Relaxed structures: Fm-3m RbF(100) on Cm InGa3N4(010) [wurtzite (11-20)]

4 cells of RbF(100) on 1 of InGa3N4(010), with [001] along [001]; the film is strained by +1.6% and −4.6% in the plane and +1.0% along its normal. The learned potential PET-MAD placed the film on the substrate, for up to three pairs of terminations. DFT then relaxed up to 6 Å on each side of the interface, with the rest of the substrate held and the rest of the film rigid, and the same atoms of each slab alone.

The interface (28 F, 42 Ga, 14 In, 56 N and 28 Rb atoms), relaxed in r2SCAN+rVV10:
168
Lattice="5.6767 0 0 0.0513 10.6655 0 0 0 56" pbc="T T F"
N 0.993 0.773 7.497
In 2.765 5.261 7.649
N 2.895 3.227 7.709
N 0.87 6.091 7.655
N 2.797 8.745 7.838
Ga 2.637 10.587 7.92
Ga 1.182 2.551 7.951
Ga 1.158 7.874 8.002
In 5.63 0.019 9.171
Ga 5.699 5.362 9.238
N 3.924 6.105 9.2
N 3.65 0.702 9.314
Ga 3.817 2.658 9.288
N 0.016 3.348 9.3
Ga 3.828 8.039 9.309
N 5.69 8.57 9.367
N 1.018 0.766 10.881
N 2.871 3.216 10.944
In 2.882 5.346 10.898
N 0.857 5.998 10.921
Ga 2.792 0.013 10.954
Ga 0.97 2.702 10.967
Ga 0.977 7.957 10.977
N 2.851 8.668 10.961
In 0.002 0 12.56
N 3.672 0.67 12.56
Ga 3.78 2.625 12.56
N 5.662 3.346 12.56
Ga 5.674 5.354 12.56
N 3.914 6.117 12.56
Ga 3.816 8.043 12.56
N 0.043 8.541 12.56
Ga 2.81 0.021 14.192
N 1.05 0.784 14.192
Ga 0.952 2.711 14.192
N 2.856 3.208 14.192
In 2.866 5.333 14.192
N 0.859 6.002 14.192
Ga 0.968 7.957 14.192
N 2.85 8.679 14.192
In 0.002 0 15.823
N 3.672 0.67 15.823
Ga 3.78 2.625 15.823
N 5.662 3.346 15.823
Ga 5.674 5.354 15.823
N 3.914 6.117 15.823
Ga 3.816 8.043 15.823
N 0.043 8.541 15.823
Ga 2.81 0.021 17.455
N 1.05 0.784 17.455
Ga 0.952 2.711 17.455
N 2.856 3.208 17.455
In 2.866 5.333 17.455
N 0.859 6.002 17.455
Ga 0.968 7.957 17.455
N 2.85 8.679 17.455
In 0.002 0 19.087
N 3.672 0.67 19.087
Ga 3.78 2.625 19.087
N 5.662 3.346 19.087
Ga 5.674 5.354 19.087
N 3.914 6.117 19.087
Ga 3.816 8.043 19.087
N 0.043 8.541 19.087
Ga 2.81 0.021 20.719
N 1.05 0.784 20.719
Ga 0.952 2.711 20.719
N 2.856 3.208 20.719
In 2.866 5.333 20.719
N 0.859 6.002 20.719
Ga 0.968 7.957 20.719
N 2.85 8.679 20.719
In 0.002 0 22.35
N 3.672 0.67 22.35
Ga 3.78 2.625 22.35
N 5.662 3.346 22.35
Ga 5.674 5.354 22.35
N 3.914 6.117 22.35
Ga 3.816 8.043 22.35
N 0.043 8.541 22.35
Ga 2.81 0.021 23.982
N 1.05 0.784 23.982
Ga 0.952 2.711 23.982
N 2.856 3.208 23.982
In 2.866 5.333 23.982
N 0.859 6.002 23.982
Ga 0.968 7.957 23.982
N 2.85 8.679 23.982
N 3.68 0.676 25.598
Ga 3.779 2.634 25.597
N 5.658 3.34 25.573
Ga 5.667 5.347 25.612
Ga 3.842 8.032 25.552
N 0.059 8.552 25.587
In 0.022 0.019 25.655
N 3.895 6.103 25.652
Ga 0.935 2.717 27.228
N 2.814 3.224 27.22
Ga 1.015 7.977 27.224
N 2.873 8.695 27.194
Ga 2.855 0.045 27.268
N 1.077 0.781 27.335
In 2.847 5.333 27.349
N 0.855 6.026 27.254
Ga 4.057 7.913 28.501
Ga 3.881 2.56 28.701
N 5.584 3.39 28.694
N 3.706 0.7 28.843
Ga 5.554 5.275 28.761
N 0.092 8.577 28.791
In 5.705 10.64 28.929
N 3.889 6.144 28.98
F 3.353 2.973 30.662
F 0.587 5.523 30.66
F 0.397 0.212 31.163
Rb 0.641 2.903 31.288
Rb 3.176 0.187 31.48
Rb 3.244 5.572 31.482
Rb 0.55 8.085 31.465
F 3.39 8.232 31.793
Rb 0.454 0.207 34.211
F 0.516 2.914 34.239
F 3.296 0.286 34.35
Rb 3.355 2.902 34.323
Rb 0.506 5.587 34.343
F 3.35 5.535 34.367
F 0.534 8.222 34.385
Rb 3.369 8.25 34.403
F 0.485 0.239 37.139
Rb 3.324 0.239 37.139
Rb 0.498 2.905 37.139
F 3.337 2.905 37.139
F 0.511 5.571 37.139
Rb 3.349 5.571 37.139
Rb 0.524 8.238 37.139
F 3.362 8.238 37.139
Rb 0.485 0.239 39.96
F 3.324 0.239 39.96
F 0.498 2.905 39.96
Rb 3.337 2.905 39.96
Rb 0.511 5.571 39.96
F 3.349 5.571 39.96
F 0.524 8.238 39.96
Rb 3.362 8.238 39.96
F 0.485 0.239 42.781
Rb 3.324 0.239 42.781
Rb 0.498 2.905 42.781
F 3.337 2.905 42.781
F 0.511 5.571 42.781
Rb 3.349 5.571 42.781
Rb 0.524 8.238 42.781
F 3.362 8.238 42.781
Rb 0.494 0.246 45.597
F 3.322 0.246 45.63
F 0.496 2.912 45.63
Rb 3.345 2.912 45.597
Rb 0.52 5.578 45.597
F 3.347 5.579 45.63
F 0.522 8.245 45.63
Rb 3.371 8.245 45.597
F 0.483 0.239 48.368
Rb 3.323 0.239 48.43
Rb 0.497 2.905 48.43
F 3.334 2.905 48.368
F 0.508 5.572 48.368
Rb 3.348 5.572 48.43
Rb 0.523 8.238 48.43
F 3.359 8.238 48.368

The strained slab of Fm-3m RbF(100) alone (28 F and 28 Rb atoms), relaxed in r2SCAN+rVV10:
56
Lattice="5.6767 0 0 0.0513 10.6655 0 0 0 30.24" pbc="T T F"
Rb 3.358 0.242 6.649
Rb 0.533 2.909 6.649
Rb 3.384 5.575 6.649
Rb 0.558 8.241 6.649
F 0.518 0.242 6.712
F 3.37 2.909 6.712
F 0.544 5.575 6.712
F 3.395 8.241 6.712
Rb 0.52 0.242 9.485
F 3.357 0.243 9.454
F 0.531 2.909 9.454
Rb 3.372 2.909 9.485
Rb 0.546 5.575 9.485
F 3.382 5.575 9.454
F 0.557 8.242 9.454
Rb 3.397 8.241 9.485
F 0.521 0.242 12.3
Rb 3.36 0.242 12.3
Rb 0.534 2.908 12.3
F 3.373 2.908 12.3
F 0.547 5.574 12.3
Rb 3.385 5.574 12.3
Rb 0.56 8.241 12.3
F 3.398 8.241 12.3
Rb 0.521 0.242 15.121
F 3.36 0.242 15.121
F 0.534 2.908 15.121
Rb 3.373 2.908 15.121
Rb 0.547 5.574 15.121
F 3.385 5.574 15.121
F 0.56 8.241 15.121
Rb 3.398 8.241 15.121
F 0.521 0.242 17.942
Rb 3.36 0.242 17.942
Rb 0.534 2.908 17.942
F 3.373 2.908 17.942
F 0.547 5.574 17.942
Rb 3.385 5.574 17.942
Rb 0.56 8.241 17.942
F 3.398 8.241 17.942
Rb 0.53 0.248 20.758
F 3.358 0.249 20.792
F 0.532 2.915 20.792
Rb 3.381 2.915 20.758
Rb 0.556 5.581 20.758
F 3.383 5.582 20.792
F 0.558 8.248 20.792
Rb 3.407 8.248 20.758
F 0.518 0.242 23.529
F 3.37 2.908 23.529
F 0.544 5.575 23.529
F 3.395 8.241 23.529
Rb 3.358 0.242 23.591
Rb 0.533 2.908 23.591
Rb 3.384 5.575 23.591
Rb 0.559 8.241 23.591
